Relaxed structures: MoTe2 on HfSe2

In the stack, the two sheets are strained by up to about 3% to share a cell.

The stack (Hf12Mo13Se24Te26), relaxed in r2SCAN+rVV10:
75
Lattice="12.8859 0 0 -6.4429 11.1595 0 0 0 24.3587" pbc="T T F"
Se 2.148 -0.001 6.986
Se 8.591 0.001 6.986
Se -1.073 1.859 6.986
Se 5.369 1.86 6.986
Se 2.149 3.719 6.986
Se 8.59 3.72 6.986
Se -1.074 5.579 6.986
Se 5.37 5.58 6.986
Se -4.296 7.44 6.986
Se 2.148 7.441 6.986
Se -1.075 9.299 6.986
Se 5.369 9.301 6.986
Hf 0 0 8.559
Hf 6.443 0 8.557
Hf 3.221 1.859 8.558
Hf 9.665 1.86 8.557
Hf 0 3.72 8.558
Hf 6.443 3.72 8.557
Hf -3.222 5.58 8.557
Hf 3.221 5.579 8.557
Hf 0 7.44 8.557
Hf 6.443 7.44 8.558
Hf -3.222 9.3 8.558
Hf 3.222 9.299 8.558
Se 4.294 -0.001 10.132
Se 10.738 0.001 10.132
Se 1.077 1.859 10.13
Se 7.515 1.86 10.134
Se -2.146 3.716 10.128
Se 4.298 3.723 10.129
Se 1.076 5.579 10.119
Se 7.518 5.579 10.133
Se -2.15 7.436 10.125
Se 4.295 7.444 10.126
Se -5.37 9.3 10.134
Se 1.069 9.301 10.124
Te 5.765 0.458 13.776
Te 9.231 1.315 13.775
Te -0.19 2.174 13.778
Te 3.281 3.029 13.779
Te 6.752 3.888 13.775
Te -2.667 4.752 13.78
Te 0.803 5.607 13.79
Te 4.275 6.459 13.782
Te 7.745 7.323 13.775
Te -1.669 8.186 13.783
Te 1.801 9.039 13.785
Te 5.267 9.896 13.775
Te -4.15 10.759 13.774
Mo 0.31 0.17 15.561
Mo 3.78 1.028 15.562
Mo 7.249 1.887 15.563
Mo 10.717 2.746 15.563
Mo 1.3 3.603 15.564
Mo 4.77 4.46 15.564
Mo 8.239 5.321 15.563
Mo -1.178 6.18 15.565
Mo 2.293 7.037 15.565
Mo 5.762 7.895 15.562
Mo -3.655 8.755 15.562
Mo -0.184 9.614 15.564
Mo 3.285 10.472 15.563
Te 5.762 0.456 17.347
Te 9.231 1.314 17.347
Te -0.186 2.173 17.347
Te 3.283 3.031 17.347
Te 6.753 3.89 17.347
Te -2.664 4.748 17.347
Te 0.806 5.606 17.348
Te 4.275 6.465 17.347
Te 7.744 7.324 17.347
Te -1.672 8.182 17.347
Te 1.797 9.041 17.347
Te 5.266 9.899 17.347
Te -4.15 10.757 17.347
